Relaxed structures from a DFT study of Ge on C's site in B4C (Cm)

They can include metastable forms and reference structures, such as a clean host or a free molecule. Learned potentials proposed many of the starting structures, and made any amorphous part.

A periodic cell (B252C62Ge), relaxed in r2SCAN:
315
Lattice="1.4589 0 13.2618 -10.6971 -8.391 -4.4211 10.6971 -8.391 4.4211" pbc="T T T"
B -8.251 -9.296 -3.172
B -8.252 -7.485 -3.172
B -5.37 -9.763 -2.16
B -5.37 -7.018 -2.16
B -8.791 -8.391 -1.753
B -4.5 -11.185 -1.635
B -4.5 -5.597 -1.635
B -6.301 -11.181 -1.531
B -6.301 -5.601 -1.531
C -5.25 -8.391 -1.331
B -2.212 -11.186 -0.851
B -2.212 -5.595 -0.851
B -6.59 -8.391 -0.844
C -7.944 -8.391 -0.371
C -3.551 -11.187 -0.346
C -3.551 -5.594 -0.346
C -2.637 -13.981 -0.028
B -0.001 -11.185 -0.001
B -4.375 -8.391 -0.011
C -2.642 -8.391 -0.033
B -0.001 -5.597 -0.001
C -2.637 -2.801 -0.028
B 0.933 -15.333 0.42
B 0.933 -1.448 0.42
B 0.873 -12.622 0.517
B -3.499 -12.546 0.52
B -7.901 -9.75 0.514
B -3.503 -9.827 0.515
B 0.871 -9.752 0.526
B -7.901 -7.032 0.514
B -3.503 -6.955 0.515
B 0.871 -7.03 0.526
B -3.499 -4.235 0.52
B 0.873 -4.161 0.516
B -0.515 -15.854 1.291
B -1.97 -14.885 1.325
B -1.989 -13.082 1.34
B 2.381 -12.093 1.343
B -6.377 -10.284 1.33
B 2.379 -10.29 1.348
B -1.994 -9.291 1.337
B -1.995 -7.49 1.337
B -6.377 -6.497 1.33
B 2.379 -6.491 1.347
B 2.381 -4.688 1.343
B -1.988 -3.7 1.339
B -1.97 -1.897 1.325
B -0.514 -0.928 1.291
B -0.571 -12.096 1.427
B -0.573 -10.28 1.431
B -4.949 -9.3 1.419
B -4.949 -7.482 1.419
B -0.572 -6.502 1.431
B -0.571 -4.686 1.427
B 1.025 -15.339 2.148
B 1.026 -1.443 2.148
B -3.426 -12.562 2.268
B 0.938 -12.618 2.271
B 5.322 -12.566 2.27
B -7.805 -9.769 2.269
B -3.431 -9.813 2.263
B 0.944 -9.767 2.274
B 5.317 -9.814 2.285
B -7.805 -7.012 2.269
B -3.431 -6.968 2.263
B 0.944 -7.014 2.274
B 5.317 -6.968 2.285
B -3.425 -4.22 2.268
B 0.938 -4.164 2.271
B 5.322 -4.216 2.27
B -2.544 -13.982 2.789
B 1.819 -11.193 2.789
B -2.556 -8.391 2.781
B 6.198 -8.391 2.8
B 1.819 -5.588 2.789
B -2.544 -2.8 2.789
B 0.022 -11.191 2.903
B -4.352 -8.391 2.887
B 4.4 -8.391 2.916
B 0.022 -5.591 2.903
C 1.051 -14.02 3.072
C -3.294 -11.185 3.092
C 5.452 -11.193 3.101
C -7.693 -8.391 3.091
C 1.078 -8.391 3.1
C -3.294 -5.596 3.092
C 5.452 -5.588 3.101
C 1.051 -2.762 3.072
B -0.29 -13.992 3.584
B -4.636 -11.194 3.565
B 4.109 -11.189 3.575
B -9.033 -8.391 3.586
B -0.266 -8.391 3.571
B 8.498 -8.391 3.553
B -4.636 -5.588 3.565
B 4.109 -5.592 3.575
B -0.29 -2.789 3.584
C -1.627 -13.948 4.107
C -5.975 -11.195 4.069
C 2.769 -11.188 4.077
C -1.606 -8.391 4.071
C 7.164 -8.391 4.078
C -5.975 -5.587 4.069
C 2.769 -5.594 4.077
C -1.627 -2.834 4.107
B 1.923 -13.992 4.413
C 3.665 -13.989 4.383
B -2.433 -11.175 4.419
C -0.697 -11.181 4.396
B 6.326 -11.19 4.418
B -6.806 -8.391 4.4
C -5.07 -8.391 4.372
B 1.949 -8.391 4.421
C 3.681 -8.391 4.402
B -2.433 -5.607 4.419
C -0.697 -5.601 4.396
B 6.326 -5.592 4.418
B 1.923 -2.789 4.413
C 3.665 -2.792 4.383
B -1.561 -12.594 4.948
B 2.814 -12.552 4.934
B -5.924 -9.828 4.921
B 2.821 -9.828 4.945
B 7.206 -9.752 4.943
B -1.555 -9.745 4.939
B -5.924 -6.954 4.92
B -1.554 -7.036 4.94
B 2.821 -6.954 4.945
B 7.206 -7.03 4.943
B -1.561 -4.188 4.948
B 2.815 -4.23 4.934
B -4.415 -9.288 5.739
B -4.416 -7.493 5.739
B 1.375 -13.066 5.85
B 4.327 -13.085 5.753
B -0.048 -12.079 5.767
B 5.755 -12.099 5.846
B -2.998 -10.27 5.846
B -0.046 -10.281 5.761
B 5.76 -10.281 5.85
B -7.368 -9.305 5.828
B 4.334 -9.292 5.768
B -7.368 -7.477 5.828
B 4.333 -7.49 5.768
B -2.997 -6.512 5.846
B -0.046 -6.5 5.761
B 5.76 -6.5 5.85
B -0.049 -4.702 5.767
B 5.755 -4.683 5.846
B 1.376 -3.716 5.849
B 4.328 -3.696 5.753
B -0.052 -15.807 5.942
B 1.373 -14.867 5.901
B -3.004 -12.085 5.856
B 1.378 -9.299 5.852
B 1.377 -7.483 5.852
B -3.004 -4.697 5.856
B 1.373 -1.915 5.901
B -0.052 -0.974 5.942
B -1.487 -12.596 6.696
B 2.898 -12.555 6.685
B -5.843 -9.814 6.665
B -1.482 -9.759 6.688
B 2.894 -9.812 6.693
B 7.282 -9.763 6.692
B -5.844 -6.967 6.665
B -1.481 -7.023 6.689
B 2.893 -6.969 6.693
B 7.282 -7.018 6.693
B -1.487 -4.185 6.696
B 2.899 -4.226 6.685
B 10.884 -8.391 6.973
B 3.774 -13.98 7.201
B -0.608 -11.178 7.208
B -4.97 -8.391 7.183
B 3.763 -8.391 7.215
B -0.608 -5.603 7.208
B 3.774 -2.801 7.201
B 1.983 -13.968 7.327
B -2.402 -11.18 7.319
B 6.352 -11.185 7.322
B -6.754 -8.391 7.269
B 1.97 -8.391 7.323
B -2.401 -5.602 7.319
B 6.352 -5.597 7.321
B 1.983 -2.814 7.327
C -5.704 -11.179 7.501
C 3.024 -11.186 7.516
C -1.344 -8.391 7.516
C 7.347 -8.391 7.515
C -5.704 -5.602 7.501
C 3.024 -5.596 7.516
C -1.38 -13.947 7.552
C -1.38 -2.834 7.552
B 1.68 -11.184 7.991
B -2.689 -8.391 7.98
B 6.012 -8.391 7.993
B 1.68 -5.597 7.991
C 0.341 -11.181 8.497
C -4.028 -8.391 8.481
C 4.688 -8.391 8.523
C 0.341 -5.601 8.497
B -9.19 -8.391 8.735
C -7.457 -8.391 8.728
Ge 10.154 -8.391 8.674
B -0.489 -13.97 8.847
C 1.247 -13.974 8.81
B -4.839 -11.191 8.823
C -3.114 -11.19 8.81
B 3.89 -11.187 8.84
C 5.625 -11.182 8.821
B -0.482 -8.391 8.839
C 1.25 -8.391 8.816
B -4.839 -5.591 8.823
C -3.114 -5.592 8.81
B 3.89 -5.595 8.84
C 5.625 -5.6 8.821
B -0.489 -2.812 8.847
C 1.246 -2.807 8.809
B 8.127 -8.391 8.913
B -3.968 -9.753 9.348
B -3.968 -7.029 9.348
B 0.387 -15.408 9.368
B -3.985 -12.628 9.364
B 4.765 -12.621 9.36
B 0.385 -12.539 9.362
B 0.39 -9.825 9.364
B 4.751 -9.753 9.376
B 0.39 -6.957 9.363
B 4.751 -7.029 9.377
B -3.985 -4.154 9.364
B 0.385 -4.243 9.362
B 4.765 -4.161 9.36
B 0.387 -1.374 9.368
B 9.034 -9.909 9.454
B 9.034 -6.873 9.454
B 1.901 -14.875 10.173
B 1.894 -13.078 10.171
B -2.476 -12.087 10.183
B 6.271 -12.088 10.189
B -5.403 -10.282 10.238
B -2.472 -10.287 10.181
B 6.245 -10.291 10.213
B 1.896 -9.291 10.185
B 1.896 -7.49 10.185
B -5.403 -6.499 10.238
B -2.471 -6.494 10.181
B 6.245 -6.491 10.213
B -2.476 -4.694 10.183
B 6.27 -4.694 10.189
B 1.894 -3.704 10.171
B 1.9 -1.907 10.173
B -1.059 -14.883 10.274
B -1.054 -13.068 10.279
B 3.316 -12.1 10.268
B 3.31 -10.285 10.277
B -1.052 -9.299 10.271
B 7.64 -9.306 10.333
B -1.053 -7.483 10.271
B 7.639 -7.476 10.333
B 3.31 -6.497 10.277
B 3.316 -4.682 10.268
B -1.053 -3.714 10.279
B -1.059 -1.899 10.274
B 0.461 -15.394 11.098
B 0.462 -12.554 11.11
B 4.834 -12.613 11.108
B 0.461 -9.811 11.112
B 4.816 -9.769 11.126
B 0.461 -6.97 11.112
B 4.816 -7.013 11.126
B 0.463 -4.228 11.11
B 4.834 -4.168 11.108
B 0.461 -1.387 11.098
B 9.168 -9.833 11.177
B 9.168 -6.948 11.177
B 1.34 -13.972 11.613
B 5.693 -11.192 11.642
B 1.335 -8.391 11.631
B 5.693 -5.59 11.642
B 1.34 -2.809 11.613
B -0.455 -13.978 11.743
B 3.903 -11.195 11.747
B -0.461 -8.391 11.74
B 10.061 -8.391 11.706
B 3.902 -5.588 11.747
B -0.455 -2.804 11.743
B 8.259 -8.391 11.797
C 0.591 -11.184 11.939
C 0.591 -5.598 11.939
C 4.954 -8.391 11.951
B 3.647 -13.956 12.373
B 7.978 -11.195 12.442
B 3.613 -8.391 12.425
B 7.978 -5.586 12.442
B 3.647 -2.825 12.373
C 2.309 -13.952 12.874
C 6.637 -11.181 12.932
C 2.275 -8.391 12.927
C 6.637 -5.601 12.932
C 2.309 -2.83 12.874
C 11.033 -8.391 12.966
C 3.188 -11.188 13.239
C 3.188 -5.594 13.239
B 5.821 -8.391 13.277
C 7.549 -8.391 13.266
B 6.694 -9.826 13.801
B 6.694 -6.956 13.801
B 8.211 -9.294 14.616
B 8.211 -7.488 14.616
B 5.268 -13.08 14.682
B 5.256 -9.299 14.71
B 5.256 -7.483 14.71
B 5.268 -3.702 14.682
C 11.291 -8.391 16.306

A periodic cell (B252C62Ge, charge -2), relaxed in r2SCAN:
315
Lattice="1.4589 0 13.2618 -10.6971 -8.391 -4.4211 10.6971 -8.391 4.4211" pbc="T T T"
B -8.258 -9.293 -3.149
B -8.26 -7.481 -3.149
B -5.37 -9.762 -2.161
B -5.37 -7.015 -2.159
B -8.794 -8.386 -1.726
B -4.5 -11.183 -1.641
B -4.499 -5.593 -1.635
B -6.3 -11.184 -1.531
B -6.297 -5.593 -1.531
C -5.245 -8.388 -1.331
B -2.212 -11.193 -0.852
B -6.583 -8.395 -0.831
B -2.209 -5.582 -0.849
C -3.553 -11.179 -0.352
C -7.929 -8.389 -0.352
C -3.547 -5.587 -0.346
C -2.642 -13.971 -0.033
B -0.003 -11.189 0.008
B -4.369 -8.384 -0.011
C -2.637 -8.389 -0.03
B 0.001 -5.597 0.01
C -2.632 -2.798 -0.02
B 0.923 -15.335 0.449
B 0.866 -12.629 0.535
B -3.509 -12.538 0.512
B -7.901 -9.755 0.53
B -3.503 -9.822 0.516
B 0.868 -9.755 0.536
B -7.848 -7.014 0.53
B -3.489 -6.951 0.515
B 0.872 -7.03 0.536
B -3.495 -4.228 0.526
B 0.876 -4.158 0.529
B 0.923 -1.443 0.454
B -0.52 -15.857 1.336
B -1.977 -14.873 1.333
B -2.002 -13.071 1.332
B -6.378 -10.282 1.335
B -1.995 -9.29 1.341
B -1.988 -7.49 1.342
B -6.326 -6.463 1.328
B -1.987 -3.694 1.35
B -1.971 -1.892 1.337
B -0.52 -0.919 1.34
B -0.578 -12.097 1.437
B 2.37 -12.102 1.361
B -0.576 -10.282 1.438
B 2.374 -10.296 1.358
B -4.95 -9.29 1.418
B -4.929 -7.468 1.415
B -0.568 -6.501 1.441
B 2.379 -6.491 1.356
B -0.569 -4.684 1.438
B 2.382 -4.688 1.351
B 1.016 -15.341 2.178
B 1.02 -1.435 2.184
B 0.917 -12.635 2.3
B 5.324 -12.561 2.27
B -3.445 -12.548 2.257
B -3.438 -9.805 2.265
B 0.939 -9.771 2.283
B 5.316 -9.812 2.287
B -7.798 -9.747 2.279
B -7.693 -7.005 2.277
B -3.423 -6.963 2.265
B 0.945 -7.013 2.284
B 5.318 -6.968 2.281
B -3.424 -4.209 2.274
B 0.939 -4.159 2.284
B 5.326 -4.216 2.262
B -2.571 -13.954 2.771
B 1.809 -11.2 2.8
B -2.559 -8.387 2.785
B 6.196 -8.39 2.799
B 1.821 -5.588 2.797
B -2.544 -2.788 2.797
B 0.014 -11.195 2.91
B -4.361 -8.383 2.889
B 4.397 -8.389 2.918
B 0.025 -5.586 2.911
C 0.999 -14.03 3.119
C -3.307 -11.175 3.092
C 5.452 -11.192 3.106
C -7.75 -8.37 3.078
C 1.076 -8.392 3.108
B -9.281 -8.274 3.132
C -3.287 -5.59 3.091
C 5.451 -5.585 3.093
C 1.049 -2.768 3.093
B -4.646 -11.188 3.576
B 4.111 -11.19 3.591
B -0.268 -8.39 3.578
B 8.496 -8.385 3.558
B -4.623 -5.582 3.583
B 4.112 -5.595 3.578
B -0.288 -2.72 3.623
B -0.353 -14.127 3.686
C -1.715 -13.893 4.093
C -5.981 -11.19 4.081
C 2.767 -11.181 4.082
C -1.609 -8.384 4.075
C 7.16 -8.384 4.078
C -5.956 -5.581 4.087
C 2.774 -5.6 4.083
C -1.63 -2.805 4.114
B 1.927 -13.992 4.428
C 3.675 -13.976 4.376
B -2.444 -11.161 4.423
C -0.705 -11.174 4.399
B 6.334 -11.182 4.42
B -6.896 -8.392 4.391
C -5.099 -8.386 4.37
B 1.949 -8.391 4.429
C 3.681 -8.389 4.407
B -2.428 -5.595 4.422
C -0.695 -5.594 4.402
B 6.322 -5.585 4.412
B 1.926 -2.798 4.428
C 3.666 -2.795 4.386
B -1.581 -12.578 4.942
B 2.826 -12.546 4.938
B -5.945 -9.81 4.92
B -1.559 -9.739 4.945
B 7.21 -9.745 4.945
B -5.946 -6.965 4.92
B -1.557 -7.03 4.943
B 7.203 -7.02 4.939
B 2.823 -4.237 4.942
B 2.824 -9.825 4.952
B 2.823 -6.956 4.952
B -1.557 -4.164 4.952
B 4.348 -13.06 5.747
B -4.429 -9.28 5.743
B -4.43 -7.492 5.742
B -0.05 -12.084 5.763
B 5.763 -12.081 5.844
B -0.048 -10.281 5.764
B 5.765 -10.274 5.849
B -7.387 -9.303 5.837
B 4.339 -9.288 5.772
B -7.387 -7.478 5.837
B 4.336 -7.488 5.772
B -3.004 -6.508 5.847
B -0.048 -6.5 5.768
B 5.754 -6.493 5.843
B -0.047 -4.702 5.771
B 5.747 -4.676 5.837
B 4.329 -3.694 5.755
B 1.469 -14.866 5.939
B 1.389 -13.069 5.858
B -3.011 -12.074 5.864
B -3.005 -10.26 5.853
B 1.38 -9.297 5.859
B 1.379 -7.483 5.86
B -3.002 -4.689 5.86
B 1.392 -3.739 5.862
B 1.373 -1.963 5.922
B -0.044 -1.038 5.987
B 0.401 -16.101 6.262
B -1.485 -12.601 6.693
B 2.913 -12.549 6.692
B -5.855 -9.808 6.666
B -1.483 -9.758 6.693
B 2.901 -9.807 6.7
B 7.278 -9.752 6.692
B -5.857 -6.968 6.667
B -1.486 -7.02 6.692
B 2.899 -6.97 6.701
B 7.27 -7.008 6.683
B -1.485 -4.181 6.702
B 2.908 -4.228 6.695
B 10.87 -8.393 7.058
B 3.824 -13.962 7.198
B -0.61 -11.182 7.207
B -4.983 -8.387 7.187
B 3.784 -8.389 7.225
B -0.61 -5.602 7.213
B 3.776 -2.794 7.206
B 2.039 -13.961 7.34
B -2.403 -11.182 7.321
B 6.352 -11.175 7.324
B -6.768 -8.389 7.28
B 1.979 -8.39 7.329
B -2.404 -5.599 7.32
B 6.335 -5.591 7.31
B 1.994 -2.815 7.343
C -1.336 -13.972 7.511
C -5.712 -11.175 7.504
C 3.027 -11.178 7.522
C -1.345 -8.389 7.522
C 7.354 -8.379 7.485
C -5.715 -5.601 7.508
C 3.024 -5.598 7.524
C -1.377 -2.843 7.565
B 1.681 -11.196 7.988
B -2.693 -8.392 7.977
B 1.679 -5.585 7.994
B 6.082 -8.392 8.115
C 0.343 -11.184 8.497
C -4.031 -8.389 8.482
C 4.703 -8.39 8.537
C 0.341 -5.6 8.503
B -0.477 -13.983 8.835
C 1.267 -13.99 8.818
B -4.842 -11.191 8.823
C -3.115 -11.189 8.809
B 3.885 -11.184 8.85
C 5.618 -11.179 8.826
B -9.2 -8.389 8.771
C -7.464 -8.389 8.751
B -0.48 -8.391 8.843
C 1.253 -8.391 8.822
Ge 10.248 -8.195 8.844
B -4.846 -5.589 8.827
C -3.118 -5.589 8.811
C 5.612 -5.593 8.822
C 1.252 -2.806 8.828
B 8.117 -8.363 8.899
B 3.883 -5.595 8.851
B -0.481 -2.81 8.862
B -3.972 -9.752 9.349
B 0.387 -15.444 9.37
B -3.974 -12.633 9.352
B 0.393 -12.55 9.36
B 4.768 -12.617 9.37
B 0.392 -9.828 9.365
B 9.061 -9.847 9.442
B 4.737 -9.749 9.388
B -3.972 -7.026 9.351
B 0.392 -6.956 9.368
B 4.735 -7.03 9.387
B 8.886 -6.835 9.403
B 0.388 -4.241 9.374
B 4.757 -4.157 9.368
B -3.987 -4.149 9.364
B 0.4 -1.363 9.389
B 1.894 -14.881 10.18
B 1.894 -13.085 10.181
B -2.472 -12.085 10.177
B 6.268 -12.083 10.198
B -5.406 -10.282 10.242
B -2.474 -10.286 10.179
B 6.242 -10.289 10.207
B 1.895 -9.293 10.191
B 1.893 -7.49 10.193
B -5.406 -6.497 10.245
B -2.473 -6.492 10.181
B 6.227 -6.49 10.21
B -2.476 -4.692 10.183
B 6.263 -4.688 10.191
B 1.892 -3.705 10.188
B 1.897 -1.91 10.188
B -1.057 -14.884 10.269
B -1.051 -13.07 10.269
B 3.314 -12.102 10.277
B 3.305 -10.289 10.287
B -1.052 -9.3 10.273
B 7.62 -9.292 10.304
B -1.053 -7.482 10.275
B 7.591 -7.49 10.309
B 3.303 -6.492 10.288
B 3.311 -4.681 10.281
B -1.052 -3.716 10.29
B -1.054 -1.904 10.287
B 0.457 -15.398 11.105
B 0.461 -12.557 11.11
B 4.831 -12.611 11.116
B 0.46 -9.813 11.116
B 4.813 -9.768 11.132
B 0.46 -6.972 11.118
B 4.807 -7.008 11.135
B 9.313 -6.972 11.081
B 0.462 -4.23 11.123
B 4.831 -4.166 11.116
B 0.461 -1.393 11.118
B 9.164 -9.834 11.184
B 1.333 -13.976 11.621
B 5.693 -11.188 11.646
B 1.333 -8.392 11.636
B 5.699 -5.589 11.645
B 1.337 -2.811 11.63
B -0.461 -13.977 11.74
B -0.459 -8.392 11.743
B 3.903 -11.196 11.757
B 8.229 -8.378 11.774
B 9.98 -8.431 11.809
B 3.905 -5.585 11.758
B -0.455 -2.807 11.756
C 0.592 -11.185 11.944
C 0.596 -5.604 11.95
C 4.948 -8.389 11.957
B 3.633 -13.965 12.378
B 7.981 -11.169 12.436
B 3.61 -8.392 12.433
B 8.015 -5.663 12.386
B 3.639 -2.811 12.38
C 2.299 -13.958 12.89
C 6.639 -11.177 12.934
C 2.272 -8.392 12.935
C 6.674 -5.606 12.918
C 2.306 -2.823 12.896
C 11.01 -8.422 13.02
C 3.189 -5.593 13.249
C 3.185 -11.193 13.251
B 5.814 -8.39 13.284
C 7.538 -8.39 13.257
B 6.692 -9.822 13.804
B 6.694 -6.958 13.797
B 8.211 -9.296 14.618
B 8.211 -7.491 14.613
B 5.267 -13.077 14.687
B 5.252 -9.3 14.715
B 5.255 -7.482 14.713
B 5.274 -3.705 14.679
C 11.292 -8.392 16.331

A periodic cell (B96C23Ge, charge +1, net moment 1 μB), relaxed in HSE06:
120
Lattice="-4.8622 0 8.8409 -8.7521 -5.594 -0.0004 8.7521 -5.594 0.0004" pbc="T T T"
B -4.351 -8.408 0.014
B -0.002 -5.596 0.003
B -4.351 -2.786 0.009
B 0.916 -9.743 0.442
B 0.915 -1.452 0.442
B -3.484 -6.967 0.541
B 0.869 -7.029 0.525
B 5.262 -6.948 0.533
B -3.482 -4.225 0.537
B 0.867 -4.163 0.526
B 5.266 -4.243 0.535
B -0.526 -10.264 1.312
B -1.972 -9.297 1.342
B -6.32 -6.509 1.271
B -6.32 -4.692 1.269
B 2.379 -4.696 1.35
B -1.975 -1.897 1.336
B -0.525 -0.928 1.312
B -4.919 -7.496 1.419
B -1.985 -7.498 1.356
B 3.816 -7.478 1.435
B -0.57 -6.5 1.437
B 2.378 -6.498 1.352
B -0.57 -4.689 1.436
B -4.919 -3.697 1.417
B -1.985 -3.696 1.354
B 3.819 -3.712 1.442
B 1.013 -9.744 2.163
B 1.016 -1.449 2.163
B -3.423 -6.974 2.283
B 0.937 -7.02 2.275
B 5.332 -6.968 2.282
B -3.425 -4.218 2.279
B 0.937 -4.169 2.277
B 5.336 -4.224 2.284
B -8.567 -5.598 2.565
B -6.853 -5.597 2.684
B -2.548 -8.391 2.803
B 1.811 -5.594 2.795
B -2.55 -2.799 2.801
B -4.351 -8.394 2.909
B 0.018 -5.595 2.913
B -4.351 -2.801 2.902
C 1.048 -8.422 3.074
C -3.302 -5.595 3.101
C 5.437 -5.596 3.1
C 1.052 -2.769 3.078
B -0.297 -8.386 3.577
B -4.648 -5.598 3.577
B 4.084 -5.595 3.553
B -0.292 -2.801 3.58
C -1.632 -8.359 4.119
C -6.003 -5.598 4.054
C 2.754 -5.593 4.086
C -1.631 -2.829 4.111
Ge -9.29 -5.594 4.259
C -5.095 -8.387 4.393
B 1.92 -8.404 4.406
B -2.443 -5.595 4.43
C -0.709 -5.593 4.408
C -5.097 -2.805 4.385
B 1.92 -2.788 4.414
B 6.175 -5.596 4.5
B -5.959 -6.952 4.938
B 2.799 -6.963 4.929
B -5.955 -4.242 4.929
B 2.801 -4.226 4.934
B -1.665 -9.661 5.042
B -1.565 -7.005 4.956
B -1.567 -4.181 4.958
B -1.66 -1.533 5.045
B -4.464 -9.272 5.77
B -4.444 -7.486 5.757
B 1.361 -7.483 5.843
B -0.058 -6.487 5.772
B -0.06 -4.7 5.772
B -4.443 -3.71 5.751
B -4.466 -1.926 5.755
B -3.06 -10.271 5.916
B -7.374 -7.506 5.89
B -3.009 -6.499 5.862
B -3.008 -4.689 5.861
B -7.367 -3.682 5.878
B 1.363 -3.705 5.852
B -3.049 -0.911 5.918
B -8.816 -6.581 5.956
B -8.826 -4.617 5.962
B -5.867 -6.962 6.696
B -1.486 -7.009 6.705
B 2.877 -6.97 6.675
B -5.867 -4.231 6.688
B -1.489 -4.177 6.707
B 2.875 -4.218 6.679
B -1.533 -9.745 6.763
B -1.526 -1.447 6.766
B -4.998 -8.38 7.204
B -0.613 -5.592 7.225
B -4.996 -2.811 7.199
B -6.776 -8.402 7.343
B -9.387 -5.595 7.291
B -2.412 -5.594 7.34
B -6.778 -2.791 7.337
B -11.171 -5.594 7.351
C -5.739 -5.593 7.521
C 3.019 -5.595 7.475
C -1.341 -8.36 7.554
C -1.347 -2.827 7.561
B -2.691 -8.35 7.997
B -7.078 -5.598 8.02
B 1.683 -5.593 7.984
B -2.695 -2.848 8
C -4.038 -8.365 8.469
C -8.413 -5.597 8.549
C 0.348 -5.594 8.506
C -4.043 -2.828 8.467
C -7.494 -8.398 8.829
C -11.867 -5.596 8.776
C -3.136 -5.594 8.828
B 3.922 -5.6 8.758
C -7.492 -2.792 8.828

A periodic cell (B96C23Ge), relaxed in HSE06:
120
Lattice="-4.8622 0 8.8409 -8.7521 -5.594 -0.0004 8.7521 -5.594 0.0004" pbc="T T T"
B -4.352 -8.405 0.01
B -0.004 -5.596 0.005
B -4.351 -2.789 0.009
B 0.92 -9.743 0.441
B 0.921 -1.449 0.44
B -3.484 -6.965 0.539
B 0.87 -7.029 0.527
B 5.265 -6.95 0.535
B -3.482 -4.226 0.538
B 0.869 -4.162 0.527
B 5.267 -4.241 0.534
B -0.52 -10.264 1.309
B -1.975 -9.297 1.342
B -6.317 -6.505 1.269
B -6.317 -4.69 1.267
B -1.975 -1.898 1.339
B -0.52 -0.926 1.31
B -4.918 -7.494 1.416
B -1.986 -7.498 1.355
B 3.819 -7.481 1.437
B -0.57 -6.501 1.438
B 2.378 -6.498 1.355
B -0.57 -4.688 1.437
B 2.379 -4.695 1.353
B -4.918 -3.696 1.417
B -1.987 -3.696 1.357
B 3.819 -3.708 1.439
B 1.018 -9.745 2.162
B 1.018 -1.446 2.162
B -3.426 -6.975 2.281
B 0.936 -7.022 2.279
B 5.332 -6.967 2.283
B -3.425 -4.217 2.28
B 0.935 -4.168 2.28
B 5.332 -4.224 2.282
B -8.565 -5.596 2.563
B -6.852 -5.595 2.681
B -2.548 -8.392 2.802
B 1.808 -5.595 2.799
B -2.549 -2.799 2.801
B -4.351 -8.394 2.906
B 0.016 -5.595 2.914
B -4.351 -2.798 2.905
C 1.05 -8.425 3.079
C -3.306 -5.596 3.104
C 5.402 -5.596 3.101
C 1.05 -2.766 3.08
B -0.293 -8.398 3.589
B -4.65 -5.596 3.585
B 4.063 -5.596 3.573
B -0.293 -2.791 3.59
C -1.631 -8.355 4.115
C -6.005 -5.596 4.058
C 2.736 -5.595 4.101
C -1.631 -2.836 4.114
Ge -9.301 -5.596 4.252
C -5.096 -8.389 4.395
B 1.918 -8.406 4.42
B -2.445 -5.597 4.433
C -0.711 -5.595 4.411
C -5.097 -2.802 4.394
B 1.918 -2.787 4.42
B 6.19 -5.598 4.487
B -5.961 -6.954 4.941
B 2.795 -6.967 4.943
B -5.96 -4.239 4.94
B 2.797 -4.224 4.942
B -1.652 -9.674 5.029
B -1.568 -7.008 4.958
B -1.57 -4.184 4.959
B -1.653 -1.517 5.026
B -4.458 -9.284 5.776
B -4.446 -7.489 5.757
B -0.062 -6.494 5.777
B -0.062 -4.7 5.774
B -4.447 -3.706 5.758
B -4.458 -1.911 5.773
B -3.05 -10.271 5.896
B -7.381 -7.503 5.904
B 1.361 -7.485 5.857
B -8.801 -6.561 5.931
B -3.013 -6.5 5.867
B -3.014 -4.689 5.865
B -8.802 -4.631 5.929
B -7.382 -3.686 5.904
B 1.361 -3.704 5.859
B -3.051 -0.919 5.898
B -1.516 -9.748 6.745
B -5.87 -6.967 6.696
B -1.49 -7.012 6.706
B 2.874 -6.976 6.683
B -5.87 -4.224 6.695
B -1.491 -4.179 6.706
B 2.875 -4.215 6.683
B -1.516 -1.443 6.743
B -4.998 -8.383 7.203
B -0.614 -5.595 7.224
B -4.998 -2.807 7.203
B -6.775 -8.401 7.339
B -11.165 -5.596 7.334
B -9.379 -5.594 7.277
B -2.414 -5.596 7.34
B -6.775 -2.79 7.338
C -5.741 -5.596 7.526
C 3.024 -5.596 7.476
C -1.345 -8.367 7.552
C -1.344 -2.823 7.551
B -2.692 -8.357 7.99
B -7.086 -5.596 8.005
B 1.688 -5.595 7.98
B -2.692 -2.833 7.987
C -4.037 -8.364 8.468
C -8.414 -5.595 8.546
C 0.351 -5.595 8.504
C -4.036 -2.827 8.467
C -7.494 -8.395 8.829
C -11.857 -5.595 8.769
C -3.136 -5.595 8.831
B 3.929 -5.597 8.755
C -7.495 -2.795 8.828
